Relaxed structures: Fm-3m Cu(110) on Pmmn Cu3Sn(100)

9 cells of Cu(110) on 3 of Cu3Sn(100), with [1-10] along [01-1]; the film is strained by +0.8% and −4.7% in the plane and +1.2% along its normal. The learned potential PET-MAD placed the film on the substrate, for up to three pairs of terminations. DFT then relaxed up to 6 Å on each side of the interface, with the rest of the substrate held and the rest of the film rigid, and the same atoms of each slab alone.

The interface (Cu144Sn18), relaxed in r2SCAN+rVV10:
162
Lattice="4.7566 5.4595 0 -9.5132 5.4595 0 0 0 38.4" pbc="T T F"
Sn -0.765 2.734 7.176
Sn -5.522 8.193 7.176
Sn -0.765 8.193 7.176
Cu -3.13 4.05 7.513
Cu 1.627 4.05 7.513
Cu -5.692 5.463 7.513
Cu -0.935 5.463 7.513
Cu 3.821 5.463 7.513
Cu -7.885 6.873 7.511
Cu -3.128 6.873 7.511
Cu 1.628 6.873 7.511
Cu -3.13 9.509 7.513
Cu -1.603 1.422 9.566
Cu -3.889 2.732 9.582
Cu 0.868 2.732 9.582
Cu -6.358 4.039 9.566
Cu -1.602 4.039 9.566
Cu 3.155 4.039 9.566
Sn -8.734 5.462 9.576
Sn -3.977 5.462 9.576
Sn 0.779 5.462 9.576
Cu -6.36 6.882 9.566
Cu -1.603 6.882 9.566
Cu -3.889 8.192 9.582
Sn -0.75 2.73 11.738
Cu -3.118 4.073 11.698
Cu 1.639 4.073 11.698
Cu -5.715 5.459 11.682
Cu -0.958 5.459 11.682
Cu 3.798 5.459 11.682
Cu -7.873 6.846 11.698
Cu -3.117 6.846 11.698
Cu 1.64 6.846 11.698
Sn -5.506 8.189 11.738
Sn -0.75 8.189 11.738
Cu -3.118 9.533 11.698
Cu 3.137 4.15 13.842
Sn -4.022 5.424 13.797
Sn -8.744 5.491 13.819
Sn 0.724 5.469 13.791
Cu -1.666 6.782 13.831
Cu -1.614 1.366 13.851
Cu -3.822 2.72 13.86
Cu 0.956 2.765 13.896
Cu -1.646 4.045 13.911
Cu -6.42 4.126 13.854
Cu -6.386 6.846 13.86
Cu -3.807 8.185 13.891
Cu -0.908 5.435 15.936
Cu -3.201 6.646 15.945
Cu 1.687 6.868 15.889
Cu 1.665 4.309 15.951
Cu -5.635 5.435 15.953
Cu 3.992 5.501 16.024
Cu -7.848 6.857 15.998
Sn -0.919 8.195 16.002
Sn -5.533 8.288 16.016
Cu -3.167 3.985 16.055
Cu -3.149 9.693 16.058
Sn -0.721 2.74 16.17
Cu 2.436 5.777 17.949
Cu -3.692 8.114 17.95
Cu 1.674 2.989 18.006
Cu -1.814 6.632 18
Cu -6.139 6.793 18.016
Cu 0.649 7.575 17.986
Sn -4.075 5.264 18.291
Sn -8.607 5.78 18.355
Sn -0.02 4.872 18.477
Cu -6.129 3.556 18.648
Cu -1.828 2.751 18.684
Cu -5.628 9.354 18.714
Cu -1.165 0.738 20.045
Cu 0.362 2.589 20.029
Cu -3.831 3.288 20.08
Cu 1.971 4.416 20.103
Cu -2.188 5.065 20.063
Cu -6.456 5.589 20.083
Cu -0.64 6.952 20.093
Cu -4.867 7.405 20.051
Cu -3.335 9.258 20.092
Cu -1.705 2.915 21.282
Cu -5.939 3.532 21.33
Cu -0.122 4.757 21.339
Cu -4.338 5.356 21.34
Cu -8.57 5.953 21.326
Cu 1.482 6.579 21.262
Cu -2.757 7.17 21.305
Cu -6.993 7.756 21.255
Cu -5.413 9.571 21.314
Cu -1.165 0.8 22.572
Cu 0.418 2.625 22.562
Cu -3.808 3.227 22.586
Cu 2 4.446 22.582
Cu -2.229 5.046 22.588
Cu -6.454 5.658 22.592
Cu -0.633 6.866 22.584
Cu -4.874 7.478 22.568
Cu -3.285 9.299 22.593
Cu -1.686 2.925 23.837
Cu 1.48 6.567 23.831
Cu -2.752 7.178 23.842
Cu -6.982 7.787 23.829
Cu -5.395 9.604 23.849
Cu -5.918 3.534 23.856
Cu -0.109 4.746 23.858
Cu -4.34 5.359 23.86
Cu -8.568 5.965 23.852
Cu -1.167 0.81 25.113
Cu 0.424 2.625 25.112
Cu -3.801 3.23 25.113
Cu 2.008 4.448 25.115
Cu -2.221 5.053 25.117
Cu -6.453 5.665 25.119
Cu -0.634 6.872 25.114
Cu -4.866 7.484 25.111
Cu -3.277 9.301 25.118
Cu -1.692 2.931 26.39
Cu -5.92 3.538 26.39
Cu -0.106 4.751 26.39
Cu -4.335 5.358 26.39
Cu -8.563 5.964 26.39
Cu 1.479 6.571 26.39
Cu -2.749 7.177 26.39
Cu -6.977 7.784 26.39
Cu -5.392 9.604 26.39
Cu -1.163 0.808 27.64
Cu 0.422 2.627 27.64
Cu -3.806 3.234 27.64
Cu 2.008 4.447 27.64
Cu -2.22 5.054 27.64
Cu -6.449 5.661 27.64
Cu -0.635 6.874 27.64
Cu -4.863 7.48 27.64
Cu -3.278 9.3 27.64
Cu -1.69 2.935 28.89
Cu -5.918 3.542 28.89
Cu -0.104 4.755 28.89
Cu -4.333 5.362 28.89
Cu -8.561 5.968 28.89
Cu 1.481 6.575 28.89
Cu -2.747 7.181 28.89
Cu -6.975 7.788 28.89
Cu -5.39 9.608 28.89
Cu -1.163 0.809 30.191
Cu 0.422 2.629 30.191
Cu -3.806 3.235 30.191
Cu 2.008 4.449 30.191
Cu -2.22 5.055 30.191
Cu -6.448 5.662 30.191
Cu -0.635 6.875 30.191
Cu -4.863 7.481 30.191
Cu -3.277 9.301 30.191
Cu -1.693 2.931 31.35
Cu -5.921 3.538 31.35
Cu -0.107 4.751 31.35
Cu -4.336 5.358 31.35
Cu -8.564 5.965 31.35
Cu 1.478 6.571 31.35
Cu -2.75 7.178 31.35
Cu -6.978 7.784 31.35
Cu -5.393 9.604 31.35

The strained slab of Fm-3m Cu(110) alone (Cu90), relaxed in r2SCAN+rVV10:
90
Lattice="4.7566 5.4595 0 -9.5132 5.4595 0 0 0 25.6" pbc="T T F"
Cu -1.153 0.812 7.147
Cu 0.431 2.633 7.147
Cu -3.798 3.241 7.147
Cu 2.017 4.453 7.147
Cu -2.211 5.06 7.147
Cu -6.437 5.664 7.147
Cu -0.625 6.88 7.147
Cu -4.852 7.485 7.147
Cu -3.267 9.305 7.147
Cu -1.682 2.937 8.304
Cu -5.91 3.543 8.307
Cu -0.096 4.756 8.306
Cu -4.324 5.363 8.307
Cu -8.552 5.969 8.305
Cu 1.489 6.576 8.303
Cu -2.739 7.183 8.306
Cu -6.967 7.789 8.303
Cu -5.381 9.608 8.306
Cu -1.153 0.814 9.621
Cu 0.433 2.634 9.621
Cu -3.795 3.239 9.623
Cu 2.018 4.453 9.622
Cu -2.21 5.059 9.623
Cu -6.438 5.667 9.623
Cu -0.624 6.879 9.622
Cu -4.853 7.487 9.622
Cu -3.267 9.307 9.623
Cu -1.681 2.936 10.882
Cu -5.909 3.543 10.883
Cu -0.096 4.756 10.883
Cu -4.324 5.363 10.883
Cu -8.552 5.97 10.883
Cu 1.49 6.576 10.882
Cu -2.739 7.183 10.883
Cu -6.967 7.79 10.882
Cu -5.381 9.61 10.883
Cu -1.153 0.814 12.159
Cu 0.433 2.633 12.159
Cu -3.795 3.24 12.159
Cu 2.018 4.453 12.159
Cu -2.21 5.06 12.159
Cu -6.438 5.667 12.159
Cu -0.624 6.879 12.159
Cu -4.853 7.486 12.158
Cu -3.267 9.306 12.159
Cu -1.681 2.937 13.432
Cu -5.909 3.543 13.432
Cu -0.096 4.756 13.432
Cu -4.324 5.363 13.432
Cu -8.552 5.97 13.432
Cu 1.49 6.576 13.432
Cu -2.738 7.183 13.432
Cu -6.966 7.789 13.432
Cu -5.381 9.609 13.432
Cu -1.153 0.813 14.682
Cu 0.433 2.633 14.682
Cu -3.795 3.239 14.682
Cu 2.018 4.453 14.682
Cu -2.21 5.059 14.682
Cu -6.438 5.666 14.682
Cu -0.624 6.879 14.682
Cu -4.852 7.486 14.682
Cu -3.267 9.306 14.682
Cu -1.679 2.94 15.932
Cu -5.907 3.547 15.932
Cu -0.094 4.76 15.932
Cu -4.322 5.367 15.932
Cu -8.55 5.973 15.932
Cu 1.492 6.58 15.932
Cu -2.736 7.187 15.932
Cu -6.964 7.793 15.932
Cu -5.379 9.613 15.932
Cu -1.153 0.814 17.233
Cu 0.433 2.634 17.233
Cu -3.795 3.241 17.233
Cu 2.018 4.454 17.233
Cu -2.21 5.061 17.233
Cu -6.438 5.667 17.233
Cu -0.624 6.88 17.233
Cu -4.852 7.487 17.233
Cu -3.267 9.307 17.233
Cu -1.682 2.937 18.393
Cu -5.91 3.543 18.393
Cu -0.097 4.757 18.393
Cu -4.325 5.363 18.393
Cu -8.553 5.97 18.393
Cu 1.489 6.577 18.393
Cu -2.739 7.183 18.393
Cu -6.967 7.79 18.393
Cu -5.382 9.61 18.393
